Relaxed structures: amorphous SiO2/HfO2 with an oxide layer of 75% Nb and 25% In

Each slab has the added oxide between SiO2 below and HfO2 above. Learned potentials melted, quenched and relaxed it. DFT then relaxed only its middle, for up to 12 steps.

A slab (Hf24In2Nb6O114Si24), relaxed in r2SCAN:
170
Lattice="10.5 0 0 0 10.5 0 0 0 30" pbc="T T F"
O 6.931 1.698 5.356
O 6.355 4.455 5.586
O 7.755 9.486 5.581
O 8.863 3.273 5.706
O 6.727 7.056 5.856
O 9.401 7.14 5.944
Si 7.271 3.165 6
Si 6.895 0.259 6.158
O 0.881 2.665 6.194
Si 8.002 7.991 6.242
O 5.298 10.439 6.16
O 4.234 6.1 6.271
Si 5.842 5.8 6.401
O 1.516 6.285 6.409
O 3.029 1.208 6.778
Si 10.006 3.238 6.843
O 3.01 3.944 6.801
Si 10.464 6.344 6.95
Si 2.876 5.554 6.994
Si 2.219 2.569 7.112
O 10.113 4.796 7.289
Si 4.367 0.51 7.364
O 7.133 3.147 7.613
O 7.339 0.576 7.717
O 8.03 8.326 7.827
O 6.109 5.636 7.988
O 9.803 2.257 8.161
O 5.075 1.674 8.266
O 4.183 9.731 8.326
O 10.271 7.116 8.373
Si 6.678 1.872 8.484
O 2.779 5.827 8.594
O 1.797 2.549 8.692
Si 8.895 7.682 9.032
Si 6.196 6.563 9.328
O 5.733 8.101 9.309
Si 0.339 2.536 9.432
O 7.798 6.643 9.744
Si 4.575 9.124 9.768
O 7.178 2.047 9.981
Si 3.483 5.386 10.006
O 9.453 8.818 10.015
O 10.24 3.897 10.116
O 5.008 5.937 10.248
O 3.699 3.848 10.45
O 3.364 8.406 10.607
O 0.563 1.523 10.675
O 5.215 10.264 10.7
O 2.381 6 11.044
Si 9.979 8.791 11.537
Si 7.219 2.424 11.557
Si 2.454 7.535 11.634
Si 9.774 4.035 11.675
O 0.895 8.009 11.683
Si 4.506 3.503 11.847
O 6.149 3.646 11.787
O 4.257 1.911 11.973
O 8.724 2.814 11.985
Si 5.188 0.586 12.091
Si 0.731 0.828 12.136
O 8.866 5.325 12.084
O 10.046 10.244 12.162
O 2.15 0.051 12.298
O 8.71 8.136 12.297
O 6.7 1.117 12.374
O 0.636 4.176 12.493
O 6.073 6.591 12.913
O 3.908 4.466 13.019
Nb 7.946 6.648 13.05
O 3.041 7.101 13.101
O 4.548 10.15 13.239
O 0.534 1.738 13.453
Hf 1.928 5.181 13.552
Si 3.01 10.431 13.714
O 2.939 1.405 14.415
O 0.525 6.318 14.418
Nb 4.761 6.337 14.361
O 8.415 6.96 14.731
O 2.391 9.345 14.693
Si 1.443 1.938 14.8
O 1.603 3.579 14.993
O 5.091 7.926 15.183
O 3.152 5.569 15.33
O 5.878 5.368 15.425
O 5.951 0.173 15.931
O 0.923 1.141 16.077
Nb 10.204 6.72 16.079
In 1.743 9.816 16.579
O 8.934 5.535 16.704
Nb 5.569 9.187 16.666
Nb 2.316 4.414 16.755
O 1.096 5.953 16.995
O 0.148 8.402 16.991
O 3.647 3.191 17.13
In 6.969 5.919 17.084
O 7.125 8.051 17.177
O 3.71 8.99 17.241
O 0.699 3.456 17.484
O 6.15 4.682 18.613
O 2.685 4.841 18.672
O 5.717 9.728 18.748
O 1.766 9.922 18.749
O 9.078 1.88 19
O 9.072 7.105 19.045
O 5.492 7.199 19.018
O 9.038 9.629 18.98
O 5.641 2.069 19.078
O 9.051 4.319 19.055
O 2.092 7.379 19.134
O 2.042 2.183 19.24
Nb 0.148 3.073 19.176
Hf 3.852 3.137 19.198
Hf 0.257 8.444 19.235
Hf 3.826 8.43 19.218
Hf 7.395 8.436 19.283
Hf 7.384 3.191 19.432
O 0.544 4.546 20.417
Hf 2.212 5.84 20.443
Hf 9.076 0.444 20.528
Hf 5.583 0.546 20.465
Hf 2.021 0.557 20.48
Hf 9.154 5.747 20.512
Hf 5.654 5.784 20.494
O 3.8 9.889 20.558
O 4.04 4.557 20.654
O 0.329 9.802 20.794
O 7.27 9.851 20.769
O 0.258 1.844 20.925
O 3.868 1.833 20.937
O 7.327 4.559 20.892
O 0.341 7.044 20.931
O 7.358 7.109 20.919
O 7.364 1.843 20.977
O 3.876 7.103 20.965
O 2.102 0.699 22.625
O 5.605 0.7 22.624
O 9.1 0.694 22.622
O 2.097 5.948 22.623
O 9.106 5.943 22.62
O 5.603 5.951 22.62
O 2.103 3.225 22.813
O 5.602 3.226 22.811
O 9.102 3.22 22.817
O 2.103 8.475 22.814
O 5.602 8.476 22.812
O 9.104 8.471 22.813
Hf 0.353 2.106 23.105
Hf 3.852 2.109 23.106
Hf 7.351 2.107 23.107
Hf 0.352 7.354 23.107
Hf 3.851 7.36 23.103
Hf 7.351 7.358 23.101
Hf 2.102 4.692 24.204
Hf 5.603 4.693 24.202
Hf 9.102 4.691 24.205
Hf 2.103 9.942 24.206
Hf 5.603 9.943 24.205
Hf 9.102 9.94 24.205
O 0.35 0.732 24.577
O 3.853 0.734 24.576
O 7.353 0.733 24.581
O 0.354 3.541 24.631
O 3.853 3.543 24.631
O 7.349 3.544 24.631
O 0.35 5.982 24.581
O 3.851 5.984 24.573
O 7.352 5.985 24.573
O 0.353 8.791 24.633
O 3.853 8.792 24.633
O 7.351 8.792 24.628

A slab (Hf24In2Nb6O114Si24), relaxed in r2SCAN:
170
Lattice="10.5 0 0 0 10.5 0 0 0 30" pbc="T T F"
O 0.493 5.216 5.306
O 2.573 7.153 5.493
O 10.473 7.84 5.748
O 10.097 2.412 5.909
Si 1.056 6.641 5.931
O 5.292 7.533 6.013
O 3.752 9.564 6.046
O 7.954 8.522 6.159
Si 0.107 3.94 6.298
Si 3.743 7.962 6.346
O 7.368 5.939 6.373
O 5.491 1.182 6.512
Si 6.806 7.455 6.629
O 10.063 10.273 6.636
Si 9.496 8.738 6.701
O 2.925 1.389 6.784
Si 4.159 0.345 6.938
O 8.011 1.134 7.046
Si 9.605 1.288 7.017
O 1.523 3.655 7.002
O 6.892 3.44 7.166
O 9.396 4.462 7.235
Si 6.64 1.864 7.443
Si 7.82 4.749 7.399
O 1.114 6.364 7.523
Si 2.595 2.684 7.675
O 3.295 7.754 7.91
O 3.906 3.559 7.994
O 6.683 7.696 8.241
O 9.544 8.254 8.262
O 10.08 1.79 8.511
O 5.128 5.672 8.462
O 4.412 10.347 8.474
Si 2.109 6.927 8.655
O 7.615 5.301 8.917
O 6.284 1.548 9.008
O 2.072 2.208 9.111
Si 4.027 4.717 9.115
Si 6.416 6.373 9.125
O 2.702 5.615 9.356
Si 0.56 2.294 9.648
Si 5.317 0.459 9.672
O 1.247 7.792 9.694
Si 10.144 8.069 9.77
O 0.148 3.728 10.197
O 9.937 9.519 10.393
O 6.38 9.981 10.405
O 4.297 4.228 10.646
O 6.222 6.853 10.64
O 4.409 1.134 10.824
O 9.523 6.969 10.833
O 0.514 1.302 10.953
Si 10.121 0.098 11.561
O 8.589 0.555 11.847
Si 7.172 10.266 11.808
Si 6.611 7.394 12.111
In 0.399 3.445 12.163
Si 3.903 4.205 12.25
O 7.482 8.76 12.282
Si 4.768 1.386 12.388
Si 9.306 6.488 12.402
O 6.175 0.656 12.729
O 2.336 4.077 12.691
O 7.699 6.303 12.684
O 0.512 9.897 12.734
O 4.793 2.944 12.775
O 5.207 7.794 12.834
O 10.159 5.21 12.902
O 4.396 5.507 13.085
O 3.58 0.709 13.223
O 9.868 7.641 13.427
O 10.345 2.026 13.466
O 1.938 6.914 13.781
Nb 0.859 8.576 14.033
Nb 3.998 7.08 14.153
O 2.915 8.971 14.357
Si 3.105 0.089 14.609
In 1.403 5.074 14.69
O 1.593 0.57 14.913
Si 0.527 1.85 14.901
O 1.338 3.175 15.35
O 5.203 7.756 15.415
O 3.496 5.69 15.543
O 4.066 0.4 15.848
O 0.313 8.811 15.786
O 9.935 1.405 16.017
O 8.947 3.933 15.979
O 0.105 6.053 16.099
O 5.395 3.076 16.452
O 8.409 7.396 16.687
O 6.491 5.748 16.771
Nb 8.486 5.402 16.947
Hf 4.671 4.773 16.968
Hf 6.373 7.851 17.003
Hf 4.285 1.684 17.282
Nb 0.054 7.558 17.254
O 6.874 9.786 17.378
Hf 9.312 2.482 17.493
O 3.086 3.357 17.625
O 1.711 7.683 18.095
O 7.829 4.091 18.248
O 0.193 3.725 18.287
O 4.861 7.616 18.252
O 9.674 5.99 18.424
O 2.873 1.083 18.719
O 8.24 1.211 18.745
O 0.305 1.382 18.714
O 5.446 1.019 18.836
O 9.96 8.493 18.875
O 5.041 4.676 18.971
Nb 1.796 2.732 19.056
Nb 7.036 10.271 19.156
O 7.111 8.214 19.415
O 1.895 4.66 19.741
Hf 7.029 4.411 20.122
Hf 10.219 4.771 20.088
Hf 1.694 8.235 20.052
Hf 4.95 7.936 20.186
O 3.364 9.422 20.228
Hf 4.117 0.838 20.387
Hf 9.689 1.195 20.373
O 8.778 3.199 20.392
O 3.223 6.809 20.448
O 3.289 2.743 20.495
Hf 3.787 4.807 20.521
Hf 8.937 7.891 20.462
O 8.409 5.918 20.582
O 8.442 10.002 20.569
O 0.667 2.736 20.823
O 0.434 6.689 20.798
O 5.758 9.938 20.759
O 5.931 2.98 20.906
O 5.76 6.155 20.876
O 0.655 9.844 20.862
O 4.585 1.124 22.475
O 9.836 1.121 22.471
O 4.586 4.628 22.478
O 9.837 4.622 22.467
O 4.585 8.124 22.478
O 9.834 8.122 22.468
O 1.865 1.121 22.675
O 7.115 1.12 22.662
O 1.867 4.619 22.672
O 7.116 4.62 22.663
O 1.866 8.122 22.673
O 7.112 8.118 22.67
Hf 0.753 2.87 22.957
Hf 6 2.87 22.953
Hf 0.753 6.37 22.953
Hf 5.998 6.368 22.961
Hf 0.752 9.87 22.956
Hf 6 9.87 22.955
Hf 3.34 1.12 24.063
Hf 8.586 1.118 24.054
Hf 3.338 4.62 24.064
Hf 8.588 4.618 24.052
Hf 3.338 8.121 24.065
Hf 8.589 8.117 24.054
O 4.636 2.874 24.43
O 9.884 2.873 24.427
O 4.635 6.371 24.439
O 9.884 6.368 24.425
O 4.637 9.873 24.434
O 9.885 9.867 24.428
O 2.193 2.871 24.489
O 7.442 2.868 24.476
O 2.192 6.371 24.484
O 7.443 6.366 24.482
O 2.194 9.871 24.488
O 7.444 9.871 24.477

A slab (Hf24In2Nb6O114Si24), relaxed in r2SCAN:
170
Lattice="10.5 0 0 0 10.5 0 0 0 30" pbc="T T F"
O 1.396 0.926 5.438
O 4.021 1.155 5.479
O 2.792 8.955 5.484
O 6.609 2.054 5.633
O 0.823 3.657 5.743
Si 2.76 0.124 5.898
O 9.337 1.757 5.885
O 4.261 6.503 5.935
O 4.731 3.863 6.008
Si 0.438 2.083 6.128
Si 5.057 2.26 6.166
O 1.676 6.366 6.332
Si 2.963 7.455 6.315
O 9.622 5.495 6.544
Si 7.914 2.068 6.638
Si 0.707 5.04 6.682
Si 5.08 5.308 6.733
O 6.716 5.609 6.746
O 8.079 3.522 7.342
Si 8.201 5.135 7.315
O 2.84 0.066 7.517
O 0.707 1.94 7.71
O 7.493 1.018 7.829
O 5.08 1.998 7.779
O 3.342 8.028 7.792
O 5.368 9.921 8.092
O 1.086 4.467 8.194
O 4.499 5.243 8.262
Si 3.788 9.513 8.286
Si 6.01 0.874 8.508
O 8.447 5.785 8.772
Si 0.792 3.009 8.913
O 9.809 3.075 9.581
Si 4.665 5.583 9.829
O 3.549 9.551 9.872
O 6.096 6.378 10.008
O 6 0.998 10.104
O 1.841 2.68 10.108
Si 7.661 5.99 10.166
O 3.312 6.256 10.367
O 4.893 4.272 10.731
O 1.35 8.305 10.785
O 8.018 4.62 10.933
Si 9.495 3.898 10.95
O 0.215 4.998 11.041
O 8.359 7.2 11.009
Si 2.486 9.424 11.074
Hf 1.586 6.423 11.326
O 1.931 0.399 11.354
Si 2.144 1.984 11.57
Si 6.341 1.102 11.666
O 7.756 0.416 11.976
O 3.636 2.449 12.003
Si 4.883 3.463 12.103
O 6.264 2.63 12.154
O 9.38 2.873 12.163
O 3.28 8.921 12.416
Si 8.889 7.306 12.509
O 5.294 0.355 12.684
O 0.006 6.928 12.784
O 1.265 2.334 12.867
O 2.57 6.456 13.094
O 8.639 8.743 13.089
Si 8.303 10.273 13.35
O 4.851 4.339 13.476
O 8.455 6.154 13.594
O 9.569 0.533 13.908
Nb 10.137 2.502 13.916
Nb 3.543 7.802 13.912
O 5.203 6.883 13.968
Si 10.02 5.924 14.089
O 0.01 4.439 14.202
Si 5.438 0.22 14.287
O 7.022 10.17 14.469
O 8.28 2.764 14.573
Si 5.303 5.366 14.627
O 4.179 9.8 14.78
O 5.399 1.45 15.373
O 6.687 4.972 15.387
O 10.44 6.814 15.351
O 0.449 1.921 15.582
O 2.74 7.569 15.592
O 4.253 5.442 15.888
O 7.154 7.516 16.032
Hf 7.21 2.571 16.104
O 9.559 9.025 16.586
Hf 3.642 0.329 16.681
In 7.423 9.514 16.706
O 8.275 0.95 16.832
Si 10.115 7.498 16.765
O 1.824 10.047 16.846
Hf 10.432 0.596 16.904
O 1.789 4.774 16.966
Nb 7.253 6.023 17.038
Nb 2.891 6.167 16.981
O 5.331 9.724 17.137
O 5.733 3.601 17.32
O 8.446 3.726 17.257
O 2.938 2.057 17.388
O 9.032 6.501 17.494
O 0.974 7.402 17.671
O 6.213 6.954 18.324
O 0.111 2.102 18.363
O 3.511 7.539 18.425
Hf 2.083 3.331 18.642
O 3.63 4.974 18.648
O 0.165 10.031 18.806
O 3.537 10.15 18.812
O 0.187 4.593 18.93
Hf 1.819 8.892 18.872
O 7.146 9.56 18.944
Hf 5.253 8.804 19.01
Nb 9.078 3.619 19.068
Nb 5.509 3.674 19.128
O 7.334 4.795 19.096
O 6.476 2.148 19.486
O 3.957 2.649 19.674
O 8.858 1.98 20.123
Hf 7.305 0.499 20.34
Hf 0.069 0.829 20.307
O 1.728 2.024 20.306
O 9.03 7.17 20.313
O 1.743 7.353 20.273
Hf 0.1 6.071 20.422
Hf 3.532 6.174 20.358
In 7.095 6.48 20.415
Hf 3.441 0.892 20.462
O 5.169 7.509 20.602
O 5.332 10.268 20.727
O 9.108 4.546 20.849
O 2.008 4.817 20.83
O 5.272 4.843 20.764
O 1.885 10.012 20.794
O 8.976 10.093 20.938
O 0.146 0.689 22.484
O 3.656 0.689 22.486
O 7.146 0.69 22.487
O 0.15 5.94 22.484
O 3.654 5.938 22.485
O 7.148 5.94 22.485
O 0.15 3.409 22.673
O 3.652 3.408 22.675
O 7.154 3.41 22.677
O 0.146 8.661 22.687
O 3.65 8.66 22.684
O 7.144 8.659 22.686
Hf 1.902 4.523 22.962
Hf 5.402 4.526 22.962
Hf 8.902 4.524 22.963
Hf 1.898 9.771 22.968
Hf 5.398 9.776 22.973
Hf 8.895 9.773 22.97
Hf 0.148 1.937 24.067
Hf 3.65 1.937 24.069
Hf 7.15 1.938 24.071
Hf 0.147 7.183 24.073
Hf 3.648 7.184 24.073
Hf 7.145 7.184 24.074
O 1.898 0.637 24.44
O 5.399 0.641 24.449
O 8.895 0.638 24.443
O 1.898 5.884 24.44
O 5.399 5.886 24.444
O 8.899 5.886 24.442
O 1.899 3.079 24.486
O 5.401 3.084 24.488
O 8.903 3.082 24.493
O 1.898 8.327 24.496
O 5.395 8.331 24.502
O 8.894 8.328 24.498

A slab (Hf24In2Nb6O114Si24), relaxed in r2SCAN:
170
Lattice="10.5 0 0 0 10.5 0 0 0 30" pbc="T T F"
O 1.267 0.123 5.463
O 2.345 2.781 5.635
O 0.49 7.967 5.568
O 6.557 0.323 5.658
O 9.202 10.196 5.704
O 3.813 0.568 5.775
O 9.549 5.747 5.956
Si 0.176 9.542 6.035
Si 2.338 1.19 6.093
O 1.743 5.409 6.12
O 5.148 8.707 6.064
O 7.135 4.186 6.281
O 4.388 4.452 6.348
Si 5.132 10.328 6.32
Si 0.481 6.482 6.353
O 7.004 6.656 6.377
Si 2.765 4.144 6.49
Si 7.849 10.387 6.588
Si 8.097 5.47 6.657
Si 6.256 7.944 6.995
Si 5.749 4.013 7.172
O 7.51 8.94 7.259
O 0.181 9.492 7.649
O 1.971 1.234 7.676
O 5.652 2.505 7.726
O 7.8 0.941 7.85
O 5.297 0.058 7.946
O 0.517 6.892 7.927
O 2.685 3.723 8.061
O 8.501 5.274 8.232
O 5.387 7.601 8.326
Si 6.307 1.23 8.497
O 5.978 4.854 8.562
Si 0.326 8.301 8.718
Si 2.272 2.344 8.806
Si 7.352 5.111 9.389
O 1.601 8.834 9.444
O 3.43 1.605 9.719
Si 5.259 8.154 9.847
O 9.713 7.972 9.863
O 1.313 2.971 9.973
O 3.955 9.068 10.01
O 6.451 1.24 10.085
O 7.587 6.487 10.233
O 6.398 9.169 10.426
O 7.412 3.891 10.454
Si 2.522 8.959 10.707
O 5.02 6.904 10.836
Si 8.982 6.994 10.927
Si 6.172 0.088 11.201
Si 3.302 1.109 11.271
O 9.815 5.662 11.406
Si 1.65 3.452 11.512
O 2.247 10.374 11.456
O 2.308 7.635 11.567
O 4.697 0.486 11.821
O 2.1 5.002 11.868
Si 6.995 3.883 12.039
O 2.768 2.411 12.091
O 0.228 3.277 12.225
O 8.668 7.772 12.294
O 6.146 5.185 12.384
Si 5.361 6.562 12.377
O 7.072 0.12 12.537
O 6.172 2.628 12.586
Si 9.799 4.542 12.609
Si 2.466 6.423 12.604
O 8.351 3.938 12.876
O 6.18 7.752 13.103
O 3.975 6.305 13.161
Si 7.743 7.692 13.626
O 1.647 6.986 13.898
Nb 6.44 1.299 13.963
O 10.34 5.067 14.026
O 7.873 6.354 14.508
O 8.159 8.968 14.534
O 7.844 1.826 14.778
O 3.471 8.883 14.823
O 4.902 2.215 14.974
Nb 1.799 7.867 15.587
O 5.992 10.385 15.577
O 0.739 2.787 15.886
Hf 0.077 4.617 15.86
O 0.836 9.424 15.868
Nb 4.503 9.301 16.26
In 0.314 0.899 16.384
In 7.251 6.096 16.417
O 0.966 6.364 16.368
Hf 7.684 9.32 16.363
O 5.99 8.003 16.515
Nb 4.947 2.973 16.63
O 6.124 4.316 16.559
O 3.547 0.364 16.938
O 8.901 4.489 16.912
O 8.885 0.353 16.977
O 3.18 7.804 17.005
O 8.59 7.652 17.093
O 3.417 3.93 17.192
O 5.19 2.085 18.349
O 0.127 1.69 18.511
O 4.759 9.29 18.609
O 7.318 5.868 18.725
O 7.443 9.456 18.733
O 4.594 5.858 18.808
O 7.819 2.37 18.899
Hf 8.652 4.26 18.913
O 2.152 5.799 18.866
O 9.984 9.328 18.914
Hf 3.547 0.526 18.966
O 2.54 2.402 19.047
O 9.875 5.909 18.956
O 2.26 9.387 18.966
Hf 8.855 0.556 19.063
Nb 3.37 4.313 19.098
Hf 3.456 7.635 19.059
Hf 8.806 7.655 19.113
Nb 0.93 2.208 20.206
Hf 6.241 2.299 20.232
O 10.261 3.797 20.208
O 4.889 3.962 20.313
Hf 6.037 5.868 20.294
Hf 6.096 9.36 20.259
O 4.982 0.624 20.436
Hf 0.785 5.86 20.371
Hf 0.85 9.342 20.38
O 4.944 7.646 20.518
O 7.489 0.58 20.746
O 10.222 0.705 20.693
O 7.42 4.172 20.711
O 2.217 7.54 20.749
O 7.453 7.602 20.71
O 10.226 7.611 20.688
O 2.217 0.636 20.762
O 2.191 4.129 20.761
O 1.069 2.349 22.421
O 6.316 2.354 22.427
O 6.313 5.848 22.412
O 1.061 5.852 22.425
O 1.062 9.343 22.427
O 6.316 9.344 22.42
O 3.593 2.347 22.62
O 8.842 2.351 22.615
O 3.587 5.848 22.613
O 8.84 5.851 22.624
O 3.591 9.346 22.615
O 8.841 9.352 22.628
Hf 2.478 0.597 22.906
Hf 7.729 0.601 22.91
Hf 2.477 4.097 22.904
Hf 7.726 4.101 22.905
Hf 2.473 7.598 22.909
Hf 7.728 7.6 22.905
Hf 5.062 2.348 24.009
Hf 10.313 2.35 24.004
Hf 5.063 5.847 23.997
Hf 10.311 5.849 24.012
Hf 5.062 9.345 24.002
Hf 10.314 9.349 24.014
O 1.107 0.6 24.377
O 3.915 0.596 24.433
O 6.355 0.597 24.378
O 9.166 0.606 24.439
O 1.106 4.101 24.377
O 3.915 4.099 24.43
O 6.356 4.104 24.377
O 9.164 4.098 24.434
O 1.105 7.6 24.387
O 3.915 7.597 24.429
O 6.355 7.594 24.373
O 9.163 7.601 24.439

A slab (Hf24In2Nb6O114Si24), relaxed in r2SCAN:
170
Lattice="10.5 0 0 0 10.5 0 0 0 30" pbc="T T F"
O 7.506 3.908 5.251
O 5.923 6.235 5.441
O 10.264 2.8 5.529
Si 8.931 3.667 6.037
Si 6.281 4.722 6.012
O 4.933 3.802 6.084
O 3.517 6.931 6.07
O 5.306 8.948 6.083
O 1.143 0.468 6.159
O 2.437 2.69 6.165
O 9.44 5.187 6.347
Si 5.055 7.336 6.307
O 4.754 1.205 6.377
Si 0.943 2.064 6.444
O 1.452 8.335 6.565
Si 3.985 2.627 6.714
O 1.377 5.684 6.89
Si 4.836 10.209 7.041
Si 2.263 7.018 7.073
Si 1.723 9.815 7.144
O 8.547 2.899 7.42
O 6.855 5.044 7.502
O 3.308 9.922 7.469
Si 10.419 5.594 7.568
O 5.298 7.05 7.894
O 0.447 2.175 8.014
O 3.798 2.827 8.318
O 10.167 6.987 8.345
O 5.816 10.239 8.347
Si 6.586 6.3 8.486
Si 9.658 3 8.599
O 7.691 7.498 8.551
O 1.031 9.946 8.565
O 2.628 7.058 8.653
O 10.247 4.505 8.751
Si 9.039 7.388 9.416
Si 6.082 0.434 9.842
O 5.789 2.055 9.779
Si 4.413 2.931 9.762
O 9.523 8.811 9.904
O 9.144 2.539 10.011
O 4.456 4.527 10.008
O 6.554 5.755 9.998
Si 0.478 9.512 10.011
Si 2.47 7.161 10.249
O 7.622 0.156 10.284
O 8.898 6.427 10.72
O 1.553 8.443 10.657
O 2.053 5.636 10.755
O 3.349 2.391 10.864
O 10.414 0.211 10.968
O 3.945 6.985 11.023
O 5.09 10.418 11.062
Si 3.652 5.351 11.154
Si 7.554 5.658 11.255
Si 8.81 0.212 11.424
Si 9.011 3.003 11.562
O 7.864 4.125 11.643
O 10.379 3.573 12.154
O 8.586 1.608 12.254
Si 3.515 2.838 12.425
O 3.919 4.431 12.467
O 6.904 6.31 12.572
O 8.557 9.555 12.551
Si 4.874 0.248 12.659
O 4.646 1.838 12.987
O 2.13 2.65 13.197
O 3.634 9.944 13.35
Si 0.88 3.68 13.418
O 6.219 10.39 13.439
O 1.451 5.159 13.601
Si 7.607 9.732 13.858
O 1.262 8.532 14.038
O 9.061 5.846 14.328
In 0.426 6.715 14.275
Nb 7.309 6.423 14.455
O 7.283 8.292 14.516
O 0.174 3.116 14.761
Nb 2.519 9.604 14.895
O 8.31 0.133 15.001
O 5.906 5.509 15.215
O 1.542 0.53 15.387
O 4.087 10.237 16.19
Hf 0.824 2.261 16.341
O 0.483 6.484 16.367
O 2.476 8.241 16.351
O 7.775 6.472 16.637
Nb 8.021 0.442 16.85
O 6.348 1.279 16.875
O 9.733 1.365 16.952
O 3.056 2.227 16.993
O 3.731 5.903 17.082
O 7.526 9.225 17.234
In 5.848 5.85 17.283
Nb 4.375 1.046 17.44
Nb 2.173 6.779 17.448
O 0.391 3.936 17.475
Hf 9.421 5.884 17.548
O 7.934 4.014 17.805
O 0.721 6.229 18.839
O 9.043 7.519 18.839
O 3.239 0.134 18.909
O 8.707 0.089 18.964
O 5.192 2.164 19.002
O 5.791 7.517 18.951
O 2.621 7.842 19.017
O 5.833 4.815 19.211
O 5.83 10.117 19.214
Hf 7.588 8.871 19.256
Hf 0.747 4.104 19.413
O 2.667 5.046 19.356
O 9.282 5.099 19.514
Nb 7.849 3.776 19.602
Hf 4.257 8.849 19.558
O 2.086 2.598 19.755
Hf 4.034 3.626 19.826
O 9.673 2.743 19.926
O 7.389 2.185 20.62
Hf 2.475 0.913 20.732
Hf 9.216 0.937 20.689
Hf 5.773 0.998 20.733
Hf 5.893 6.298 20.773
Hf 2.228 6.572 20.765
Hf 9.556 6.716 20.777
O 7.598 7.503 20.918
O 4.15 7.461 21.022
O 0.601 0.228 21.074
O 0.666 7.755 21.119
O 4.115 2.168 21.244
O 7.453 4.886 21.202
O 4.096 10.096 21.233
O 7.57 10.196 21.222
O 4.3 4.919 21.308
O 0.669 5.109 21.254
O 2.363 0.902 22.897
O 5.864 0.906 22.897
O 9.364 0.901 22.898
O 2.362 6.149 22.881
O 5.86 6.154 22.88
O 9.366 6.15 22.884
O 2.363 3.62 23.081
O 5.865 3.625 23.084
O 9.367 3.62 23.079
O 2.362 8.875 23.088
O 5.865 8.878 23.091
O 9.363 8.874 23.088
Hf 0.615 4.737 23.363
Hf 4.113 4.736 23.362
Hf 7.617 4.736 23.36
Hf 0.613 9.989 23.38
Hf 4.113 9.989 23.379
Hf 7.615 9.99 23.381
Hf 2.364 2.152 24.479
Hf 5.865 2.154 24.479
Hf 9.366 2.154 24.478
Hf 2.362 7.396 24.47
Hf 5.863 7.396 24.47
Hf 9.363 7.398 24.471
O 0.617 6.1 24.84
O 4.112 6.099 24.838
O 7.612 6.102 24.834
O 0.617 0.855 24.855
O 4.115 0.854 24.854
O 7.615 0.857 24.856
O 0.614 3.299 24.897
O 4.113 3.297 24.895
O 7.617 3.299 24.894
O 0.611 8.542 24.901
O 4.112 8.54 24.899
O 7.614 8.542 24.903
